Relaxed surfaces of GeVO4 (I41md)

Miller indices refer to the conventional cell with roughly a = 6.3 Å, c = 6.0 Å. A slab's termination, or an adsorbate's site, needn't be the most stable one. Unless it was free, the lattice is the bulk crystal's, which may come from another functional.

A (100) slab with OH added as an adsorbate (12 Ge, 1 H, 49 O and 12 V atoms, net moment 1 μB), relaxed in r2SCAN+U with the first 24 atoms held:
74
Lattice="8.5837 0 0 -0.4809 8.5702 0 0 0 23.283" pbc="T T F"
O 6.296 2.124 6.029
O 1.764 6.41 6.028
O 4.307 0.029 6.074
O -0.225 4.315 6.075
V 5.302 1.117 6.951
V 0.77 5.404 6.951
O 1.843 0.213 7.088
O 0.065 1.853 7.102
O 3.99 2.461 7.107
O 2.234 4.069 7.054
O 5.894 4.498 7.088
O 4.117 6.138 7.102
O 8.041 6.747 7.106
O 6.285 8.354 7.055
V 2.035 2.155 7.337
Ge 7.332 3.213 7.303
V 6.086 6.44 7.337
Ge 2.799 7.497 7.304
Ge 8.576 0.018 7.391
Ge 4.043 4.303 7.391
O 6.332 2.161 8.496
O 8.324 4.268 8.483
O 1.799 6.445 8.495
O 3.793 8.554 8.482
O 2.051 2.19 9.188
O 4.014 4.251 9.188
O 6.097 6.48 9.16
O 8.089 8.558 9.184
O 6.173 0.204 10.378
V 1.063 1.114 10.443
O 4.39 1.884 10.402
V 6.298 2.108 10.372
O 8.253 2.387 10.401
Ge 3.016 3.183 10.445
O 6.444 4.105 10.38
Ge 8.34 4.28 10.386
O 1.635 4.483 10.398
V 5.081 5.364 10.367
O -0.145 6.175 10.378
V 1.766 6.395 10.377
O 3.726 6.67 10.385
Ge 7.098 7.498 10.371
O 1.917 8.379 10.396
Ge 3.807 8.562 10.387
O 4.025 4.278 11.582
O 6.106 6.48 11.598
O 8.06 8.551 11.585
O 2.057 2.163 11.691
O 6.332 2.164 12.282
O 8.305 4.296 12.289
O 1.793 6.435 12.277
O 3.818 8.539 12.294
Ge 0 0.019 13.362
Ge 4.043 4.307 13.365
V 6.075 6.446 13.427
Ge 2.788 7.501 13.445
Ge 7.324 3.232 13.453
O 1.837 0.195 13.595
O 0.084 1.869 13.637
O 3.971 2.468 13.606
O 2.22 4.091 13.658
O 5.885 4.496 13.681
O 4.116 6.145 13.679
O 8.021 6.759 13.682
O 6.281 8.384 13.71
V 5.32 1.106 13.805
V 2.026 2.178 13.759
V 0.764 5.413 13.813
O 4.283 0.06 14.698
O 6.28 2.134 14.733
O -0.224 4.32 14.689
O 1.758 6.42 14.738
O 2.163 2.013 15.503
H 2.737 1.321 15.863

A (100) slab with O added as an adsorbate (12 Ge, 49 O and 12 V atoms), relaxed in r2SCAN+U with the first 24 atoms held:
73
Lattice="8.5837 0 0 -0.4809 8.5702 0 0 0 23.283" pbc="T T F"
O 6.296 2.124 6.029
O 1.764 6.41 6.028
O 4.307 0.029 6.074
O -0.225 4.315 6.075
V 5.302 1.117 6.951
V 0.77 5.404 6.951
O 1.843 0.213 7.088
O 0.065 1.853 7.102
O 3.99 2.461 7.107
O 2.234 4.069 7.054
O 5.894 4.498 7.088
O 4.117 6.138 7.102
O 8.041 6.747 7.106
O 6.285 8.354 7.055
V 2.035 2.155 7.337
Ge 7.332 3.213 7.303
V 6.086 6.44 7.337
Ge 2.799 7.497 7.304
Ge 8.576 0.018 7.391
Ge 4.043 4.303 7.391
O 6.332 2.161 8.496
O 8.324 4.268 8.483
O 1.799 6.445 8.495
O 3.793 8.554 8.482
O 2.049 2.194 9.174
O 4.01 4.246 9.19
O 6.095 6.479 9.173
O 8.09 8.564 9.174
V 5.046 5.336 10.341
Ge 7.118 7.528 10.334
Ge 4.276 0.001 10.393
O 6.174 0.194 10.398
O 4.391 1.884 10.392
V 6.301 2.107 10.382
O 8.236 2.39 10.393
O 6.439 4.124 10.389
Ge 8.343 4.272 10.392
O 1.632 4.494 10.391
O -0.157 6.178 10.398
V 1.756 6.404 10.385
O 3.744 6.666 10.399
O 1.919 8.366 10.383
V 1.079 1.138 10.464
Ge 2.999 3.169 10.459
O 2.039 2.162 11.645
O 4.024 4.269 11.589
O 6.114 6.472 11.633
O 8.065 8.54 11.593
O 6.318 2.172 12.282
O 8.315 4.274 12.299
O 1.8 6.443 12.282
O 3.79 8.552 12.299
V 6.089 6.451 13.346
Ge 8.576 0.003 13.38
Ge 4.053 4.298 13.379
Ge 7.348 3.19 13.471
Ge 2.762 7.526 13.473
O 1.812 0.166 13.666
O 0.053 1.829 13.666
O 3.979 2.482 13.67
O 2.242 4.123 13.668
O 5.913 4.527 13.672
O 4.178 6.168 13.672
O 7.948 6.713 13.686
O 6.246 8.322 13.684
V 5.265 1.131 13.821
V 0.822 5.331 13.821
V 2.012 2.14 14.041
O 4.291 0.048 14.703
O 6.291 2.112 14.735
O -0.204 4.298 14.703
O 1.745 6.41 14.734
O 2.037 2.167 15.61

A (100) slab (12 Ge, 48 O and 12 V atoms, net moment 2 μB), relaxed in r2SCAN+U with the first 24 atoms held:
72
Lattice="8.5837 0 0 -0.4809 8.5702 0 0 0 23.283" pbc="T T F"
O 6.296 2.124 6.029
O 1.764 6.41 6.028
O 4.307 0.029 6.074
O -0.225 4.315 6.075
V 5.302 1.117 6.951
V 0.77 5.404 6.951
O 1.843 0.213 7.088
O 0.065 1.853 7.102
O 3.99 2.461 7.107
O 2.234 4.069 7.054
O 5.894 4.498 7.088
O 4.117 6.138 7.102
O 8.041 6.747 7.106
O 6.285 8.354 7.055
V 2.035 2.155 7.337
Ge 7.332 3.213 7.303
V 6.086 6.44 7.337
Ge 2.799 7.497 7.304
Ge 8.576 0.018 7.391
Ge 4.043 4.303 7.391
O 6.332 2.161 8.496
O 8.324 4.268 8.483
O 1.799 6.445 8.495
O 3.793 8.554 8.482
O 2.064 2.205 9.168
O 4.021 4.26 9.191
O 6.091 6.475 9.184
O 8.063 8.54 9.166
Ge 7.11 7.523 10.345
Ge 4.274 0.011 10.393
O 6.17 0.2 10.413
V 1.031 1.104 10.416
O 4.385 1.893 10.402
V 6.31 2.12 10.383
O 8.204 2.422 10.416
Ge 3.015 3.191 10.407
O 6.436 4.136 10.414
Ge -0.232 4.276 10.393
O 1.64 4.492 10.402
V 5.05 5.343 10.36
O -0.153 6.178 10.412
V 1.765 6.424 10.381
O 3.755 6.664 10.424
O 1.952 8.336 10.408
O 4.02 4.262 11.611
O 8.044 8.517 11.62
O 2.084 2.208 11.669
O 6.111 6.473 11.662
O 6.302 2.168 12.316
O 8.327 4.277 12.324
O 1.799 6.429 12.316
O 3.794 8.566 12.326
Ge 4.058 4.303 13.398
V 6.086 6.447 13.368
Ge 8.08 8.555 13.396
V 2.02 2.146 13.473
Ge 7.337 3.196 13.484
Ge 2.771 7.515 13.484
O 1.812 0.178 13.7
O 0.067 1.829 13.694
O 3.961 2.485 13.749
O 2.245 4.108 13.738
O 5.91 4.529 13.699
O 4.178 6.164 13.701
O 7.943 6.708 13.734
O 6.244 8.316 13.737
V 5.275 1.125 13.841
V 0.817 5.338 13.841
O 4.275 0.043 14.723
O -0.207 4.281 14.723
O 6.298 2.118 14.757
O 1.749 6.414 14.759

A (100) slab with O2H added as an adsorbate (12 Ge, 1 H, 50 O and 12 V atoms, net moment 1 μB), relaxed in r2SCAN+U with the first 24 atoms held:
75
Lattice="8.5837 0 0 -0.4809 8.5702 0 0 0 23.283" pbc="T T F"
O 6.296 2.124 6.029
O 1.764 6.41 6.028
O 4.307 0.029 6.074
O -0.225 4.315 6.075
V 5.302 1.117 6.951
V 0.77 5.404 6.951
O 1.843 0.213 7.088
O 0.065 1.853 7.102
O 3.99 2.461 7.107
O 2.234 4.069 7.054
O 5.894 4.498 7.088
O 4.117 6.138 7.102
O 8.041 6.747 7.106
O 6.285 8.354 7.055
V 2.035 2.155 7.337
Ge 7.332 3.213 7.303
V 6.086 6.44 7.337
Ge 2.799 7.497 7.304
Ge 8.576 0.018 7.391
Ge 4.043 4.303 7.391
O 6.332 2.161 8.496
O 8.324 4.268 8.483
O 1.799 6.445 8.495
O 3.793 8.554 8.482
O 2.049 2.192 9.185
O 4.014 4.252 9.187
O 6.098 6.479 9.161
O 8.087 8.555 9.185
O 6.173 0.203 10.381
V 1.055 1.107 10.427
O 4.387 1.884 10.402
V 6.296 2.108 10.377
O 8.254 2.385 10.399
Ge 3.021 3.191 10.435
O 6.444 4.104 10.38
Ge 8.337 4.278 10.387
O 1.635 4.485 10.398
V 5.081 5.364 10.37
O -0.147 6.173 10.382
V 1.764 6.394 10.382
O 3.726 6.67 10.385
Ge 7.095 7.495 10.377
O 1.916 8.386 10.393
Ge 3.807 8.562 10.388
O 4.033 4.274 11.584
O 6.105 6.476 11.6
O 8.064 8.548 11.588
O 2.053 2.179 11.679
O 6.333 2.159 12.282
O 8.301 4.283 12.293
O 1.794 6.45 12.273
O 3.81 8.538 12.297
Ge 4.041 4.299 13.373
V 6.075 6.435 13.431
Ge 8.098 8.567 13.368
Ge 7.321 3.218 13.462
Ge 2.793 7.494 13.457
O 1.837 0.19 13.632
O 0.086 1.846 13.647
O 3.961 2.456 13.606
O 2.217 4.102 13.605
V 2.028 2.152 13.665
O 5.884 4.486 13.688
O 4.118 6.14 13.684
O 8.023 6.743 13.682
O 6.281 8.372 13.713
V 5.317 1.096 13.816
V 0.777 5.387 13.811
O 4.301 0.044 14.698
O 6.286 2.129 14.739
O -0.216 4.304 14.695
O 1.758 6.404 14.736
O 2.107 2.245 15.476
O 3.052 3.09 16.078
H 2.696 3.146 16.977

A (100) slab with O2H added as an adsorbate (12 Ge, 1 H, 50 O and 12 V atoms, net moment 1 μB), relaxed in r2SCAN+U with the first 24 atoms held:
75
Lattice="8.5837 0 0 -0.4809 8.5702 0 0 0 23.283" pbc="T T F"
O 6.296 2.124 6.029
O 1.764 6.41 6.028
O 4.307 0.029 6.074
O -0.225 4.315 6.075
V 5.302 1.117 6.951
V 0.77 5.404 6.951
O 1.843 0.213 7.088
O 0.065 1.853 7.102
O 3.99 2.461 7.107
O 2.234 4.069 7.054
O 5.894 4.498 7.088
O 4.117 6.138 7.102
O 8.041 6.747 7.106
O 6.285 8.354 7.055
V 2.035 2.155 7.337
Ge 7.332 3.213 7.303
V 6.086 6.44 7.337
Ge 2.799 7.497 7.304
Ge 8.576 0.018 7.391
Ge 4.043 4.303 7.391
O 6.332 2.161 8.496
O 8.324 4.268 8.483
O 1.799 6.445 8.495
O 3.793 8.554 8.482
O 2.04 2.2 9.193
O 4.007 4.254 9.188
O 6.091 6.486 9.158
O 8.084 8.567 9.183
Ge 4.28 -0.001 10.388
O 6.169 0.21 10.384
O 4.379 1.888 10.394
V 6.289 2.113 10.366
O 8.238 2.39 10.41
O 6.438 4.109 10.371
Ge 8.335 4.284 10.386
O 1.631 4.493 10.404
V 5.076 5.367 10.362
O -0.147 6.179 10.369
V 1.759 6.404 10.375
O 3.724 6.673 10.393
Ge 7.096 7.505 10.366
O 1.912 8.386 10.387
V 1.061 1.127 10.456
Ge 3.006 3.188 10.453
O 4.035 4.267 11.582
O 6.112 6.477 11.593
O 8.074 8.539 11.58
O 2.042 2.175 11.707
O 6.289 2.173 12.286
O 8.288 4.311 12.281
O 1.786 6.472 12.278
O 3.797 8.561 12.292
Ge -0.002 0.02 13.353
Ge 7.32 3.23 13.44
Ge 4.041 4.309 13.359
V 6.082 6.438 13.421
Ge 2.794 7.51 13.459
O 0.063 1.866 13.558
O 2.215 4.121 13.601
O 1.827 0.216 13.661
O 3.94 2.494 13.722
O 5.884 4.483 13.682
O 4.131 6.148 13.673
O 8.015 6.767 13.695
O 6.283 8.394 13.681
V 5.357 1.09 13.798
V 2.026 2.162 13.834
V 0.78 5.405 13.802
O 4.334 0.029 14.68
O 6.295 2.128 14.741
O -0.218 4.323 14.676
O 1.765 6.419 14.734
O 1.54 2.507 15.563
O 2.586 1.571 15.847
H 3.339 2.139 16.094

A (100) slab with O2H added as an adsorbate (12 Ge, 1 H, 50 O and 12 V atoms, net moment 1 μB), relaxed in r2SCAN+U with the first 24 atoms held:
75
Lattice="8.5837 0 0 -0.4809 8.5702 0 0 0 23.283" pbc="T T F"
O 6.296 2.124 6.029
O 1.764 6.41 6.028
O 4.307 0.029 6.074
O -0.225 4.315 6.075
V 5.302 1.117 6.951
V 0.77 5.404 6.951
O 1.843 0.213 7.088
O 0.065 1.853 7.102
O 3.99 2.461 7.107
O 2.234 4.069 7.054
O 5.894 4.498 7.088
O 4.117 6.138 7.102
O 8.041 6.747 7.106
O 6.285 8.354 7.055
V 2.035 2.155 7.337
Ge 7.332 3.213 7.303
V 6.086 6.44 7.337
Ge 2.799 7.497 7.304
Ge 8.576 0.018 7.391
Ge 4.043 4.303 7.391
O 6.332 2.161 8.496
O 8.324 4.268 8.483
O 1.799 6.445 8.495
O 3.793 8.554 8.482
O 2.047 2.189 9.185
O 4.015 4.253 9.189
O 6.098 6.479 9.162
O 8.088 8.556 9.185
O 6.174 0.205 10.377
V 1.055 1.105 10.434
O 4.386 1.885 10.4
V 6.298 2.109 10.375
O 8.252 2.386 10.402
Ge 3.019 3.187 10.435
O 6.446 4.105 10.382
Ge 8.341 4.28 10.386
O 1.637 4.483 10.395
V 5.083 5.364 10.371
O -0.144 6.174 10.38
V 1.768 6.394 10.377
O 3.728 6.67 10.387
Ge 7.098 7.497 10.376
O 1.918 8.381 10.398
Ge 3.809 8.563 10.385
O 4.028 4.272 11.589
O 6.107 6.479 11.602
O 8.06 8.546 11.588
O 2.049 2.17 11.681
O 6.321 2.167 12.283
O 8.31 4.296 12.291
O 1.801 6.428 12.276
O 3.828 8.543 12.293
Ge 0.017 0.025 13.373
Ge 4.054 4.314 13.373
V 6.087 6.448 13.431
Ge 2.797 7.502 13.44
Ge 7.331 3.224 13.453
O 1.86 0.201 13.554
O 0.089 1.87 13.598
O 3.963 2.475 13.649
V 2.049 2.18 13.682
O 2.234 4.101 13.673
O 5.895 4.498 13.686
O 4.126 6.151 13.68
O 8.035 6.762 13.687
O 6.295 8.381 13.718
V 5.333 1.094 13.816
V 0.772 5.412 13.815
O 4.303 0.049 14.697
O 6.292 2.133 14.737
O -0.215 4.32 14.689
O 1.76 6.432 14.74
O 1.976 1.953 15.471
O 1.119 1.008 16.058
H 1.762 0.392 16.448

A (100) slab with O2H added as an adsorbate (12 Ge, 1 H, 50 O and 12 V atoms, net moment 1 μB), relaxed in r2SCAN+U with the first 24 atoms held:
75
Lattice="8.5837 0 0 -0.4809 8.5702 0 0 0 23.283" pbc="T T F"
O 6.296 2.124 6.029
O 1.764 6.41 6.028
O 4.307 0.029 6.074
O -0.225 4.315 6.075
V 5.302 1.117 6.951
V 0.77 5.404 6.951
O 1.843 0.213 7.088
O 0.065 1.853 7.102
O 3.99 2.461 7.107
O 2.234 4.069 7.054
O 5.894 4.498 7.088
O 4.117 6.138 7.102
O 8.041 6.747 7.106
O 6.285 8.354 7.055
V 2.035 2.155 7.337
Ge 7.332 3.213 7.303
V 6.086 6.44 7.337
Ge 2.799 7.497 7.304
Ge 8.576 0.018 7.391
Ge 4.043 4.303 7.391
O 6.332 2.161 8.496
O 8.324 4.268 8.483
O 1.799 6.445 8.495
O 3.793 8.554 8.482
O 2.047 2.19 9.194
O 4.015 4.246 9.188
O 6.097 6.479 9.159
O 8.09 8.56 9.185
O 6.17 0.206 10.371
O 4.385 1.884 10.408
V 6.295 2.113 10.368
O 8.248 2.385 10.405
O 6.445 4.1 10.375
Ge 8.334 4.278 10.384
O 1.632 4.487 10.393
V 5.073 5.368 10.363
O -0.148 6.175 10.382
V 1.756 6.394 10.372
O 3.729 6.666 10.384
Ge 7.091 7.504 10.366
O 1.916 8.382 10.398
Ge 3.806 8.564 10.385
V 1.064 1.117 10.458
Ge 3.009 3.184 10.454
O 4.039 4.267 11.579
O 6.119 6.464 11.595
O 8.047 8.551 11.584
O 2.043 2.185 11.712
O 6.332 2.155 12.29
O 8.308 4.286 12.29
O 1.799 6.435 12.266
O 3.834 8.527 12.287
Ge 4.064 4.277 13.359
V 6.081 6.434 13.421
Ge 2.803 7.498 13.431
Ge -0.472 8.563 13.358
O 1.848 0.177 13.511
Ge 7.329 3.221 13.452
O 2.227 4.126 13.578
O 0.097 1.836 13.685
O 3.959 2.449 13.659
O 5.894 4.459 13.677
O 4.15 6.134 13.681
O 7.999 6.75 13.706
O 6.277 8.394 13.689
V 5.364 1.082 13.804
V 2.031 2.147 13.808
V 0.806 5.376 13.8
O 4.28 0.049 14.697
O 6.297 2.123 14.743
O -0.206 4.318 14.681
O 1.767 6.425 14.721
O 2.076 2.771 15.523
O 2.076 1.369 15.783
H 3.021 1.118 15.89

A (100) slab with O2H added as an adsorbate (12 Ge, 1 H, 50 O and 12 V atoms, net moment 1 μB), relaxed in r2SCAN+U with the first 24 atoms held:
75
Lattice="8.5837 0 0 -0.4809 8.5702 0 0 0 23.283" pbc="T T F"
O 6.296 2.124 6.029
O 1.764 6.41 6.028
O 4.307 0.029 6.074
O -0.225 4.315 6.075
V 5.302 1.117 6.951
V 0.77 5.404 6.951
O 1.843 0.213 7.088
O 0.065 1.853 7.102
O 3.99 2.461 7.107
O 2.234 4.069 7.054
O 5.894 4.498 7.088
O 4.117 6.138 7.102
O 8.041 6.747 7.106
O 6.285 8.354 7.055
V 2.035 2.155 7.337
Ge 7.332 3.213 7.303
V 6.086 6.44 7.337
Ge 2.799 7.497 7.304
Ge 8.576 0.018 7.391
Ge 4.043 4.303 7.391
O 6.332 2.161 8.496
O 8.324 4.268 8.483
O 1.799 6.445 8.495
O 3.793 8.554 8.482
O 2.047 2.188 9.186
O 4.015 4.252 9.188
O 6.098 6.479 9.162
O 8.088 8.556 9.184
O 6.174 0.206 10.375
V 1.054 1.105 10.436
O 4.385 1.885 10.399
V 6.297 2.109 10.377
O 8.252 2.387 10.402
Ge 3.018 3.187 10.435
O 6.445 4.106 10.382
Ge 8.34 4.28 10.387
O 1.637 4.482 10.394
V 5.083 5.364 10.371
O -0.143 6.174 10.379
V 1.767 6.394 10.378
O 3.728 6.669 10.386
Ge 7.097 7.497 10.376
O 1.918 8.38 10.398
Ge 3.809 8.563 10.385
O 4.026 4.272 11.589
O 6.107 6.478 11.6
O 8.06 8.546 11.587
O 2.049 2.169 11.68
O 6.321 2.168 12.282
O 8.311 4.297 12.291
O 1.803 6.426 12.276
O 3.828 8.543 12.29
Ge 0.015 0.028 13.374
Ge 4.056 4.314 13.374
V 6.088 6.448 13.43
Ge 2.799 7.502 13.437
Ge 7.332 3.224 13.454
O 1.86 0.198 13.55
O 0.087 1.871 13.595
O 3.968 2.476 13.647
V 2.051 2.181 13.684
O 2.237 4.101 13.679
O 5.897 4.497 13.685
O 4.128 6.15 13.678
O 8.034 6.763 13.684
O 6.292 8.383 13.711
V 5.334 1.094 13.815
V 0.773 5.417 13.817
O 4.299 0.048 14.693
O 6.292 2.132 14.735
O -0.215 4.323 14.688
O 1.765 6.436 14.743
O 1.965 1.936 15.469
O 1.178 0.937 16.06
H 1.847 0.254 16.241

A (100) slab (12 Ge, 48 O and 12 V atoms), relaxed in r2SCAN+U with the first 24 atoms held:
72
Lattice="8.5837 0 0 -0.4809 8.5702 0 0 0 23.283" pbc="T T F"
O 6.296 2.124 6.029
O 1.764 6.41 6.028
O 4.307 0.029 6.074
O -0.225 4.315 6.075
V 5.302 1.117 6.951
V 0.77 5.404 6.951
O 1.843 0.213 7.088
O 0.065 1.853 7.102
O 3.99 2.461 7.107
O 2.234 4.069 7.054
O 5.894 4.498 7.088
O 4.117 6.138 7.102
O 8.041 6.747 7.106
O 6.285 8.354 7.055
V 2.035 2.155 7.337
Ge 7.332 3.213 7.303
V 6.086 6.44 7.337
Ge 2.799 7.497 7.304
Ge 8.576 0.018 7.391
Ge 4.043 4.303 7.391
O 6.332 2.161 8.496
O 8.324 4.268 8.483
O 1.799 6.445 8.495
O 3.793 8.554 8.482
O 2.049 2.192 9.17
O 4.025 4.262 9.184
O 6.101 6.477 9.17
O 8.076 8.547 9.184
O 6.176 0.199 10.391
V 1.042 1.084 10.392
O 4.388 1.885 10.392
V 6.304 2.107 10.39
O 8.257 2.384 10.392
Ge 3.044 3.204 10.392
O 6.449 4.101 10.392
Ge -0.241 4.276 10.392
O 1.644 4.485 10.391
V 5.095 5.369 10.392
O -0.144 6.17 10.392
V 1.772 6.393 10.392
O 3.724 6.669 10.391
Ge 7.096 7.489 10.392
O 1.916 8.386 10.391
Ge 3.811 8.56 10.392
O 2.05 2.192 11.614
O 4.025 4.263 11.599
O 6.1 6.477 11.614
O 8.076 8.547 11.599
O 6.333 2.159 12.288
O 8.326 4.268 12.301
O 1.8 6.444 12.288
O 3.793 8.552 12.3
Ge 8.577 0.018 13.393
V 2.036 2.155 13.447
Ge 4.044 4.304 13.392
V 6.088 6.44 13.447
Ge 7.333 3.212 13.48
Ge 2.8 7.497 13.48
O 1.844 0.212 13.695
O 0.067 1.853 13.682
O 3.991 2.462 13.677
O 2.236 4.069 13.729
O 5.895 4.498 13.696
O 4.118 6.138 13.681
O 8.043 6.746 13.676
O 6.287 8.353 13.73
V 5.303 1.119 13.832
V 0.771 5.403 13.833
O 4.308 0.029 14.708
O -0.224 4.314 14.709
O 6.297 2.124 14.755
O 1.765 6.41 14.755
